Relaxed crystal structures

HgCd2Te3 (P3m1), relaxed in r2SCAN+rVV10:
{"group": "P3m1", "cell": {"a": 4.612, "c": 11.282}, "sites": [["Hg", "1a", 0, 0, 0], ["Te", "1a", 0, 0, 0.2507], ["Cd", "1b", "1/3", "2/3", 0.333], ["Te", "1b", "1/3", "2/3", 0.5836], ["Cd", "1c", "2/3", "1/3", 0.6664], ["Te", "1c", "2/3", "1/3", 0.9164]]}

HgCd2Te2Se (I-4m2), relaxed in r2SCAN+rVV10:
{"group": "I-4m2", "cell": {"a": 4.525, "c": 19.033}, "sites": [["Hg", "2a", 0, 0, 0], ["Cd", "4e", 0, 0, 0.325], ["Te", "4f", 0, 0.5, 0.0879], ["Se", "2d", 0, 0.5, 0.75]]}

Cd3Te2Se (I-4m2), relaxed in r2SCAN+rVV10:
{"group": "I-4m2", "cell": {"a": 4.519, "c": 19.058}, "sites": [["Cd", "2a", 0, 0, 0], ["Cd", "4e", 0, 0, 0.3251], ["Te", "4f", 0, 0.5, 0.0876], ["Se", "2d", 0, 0.5, 0.75]]}
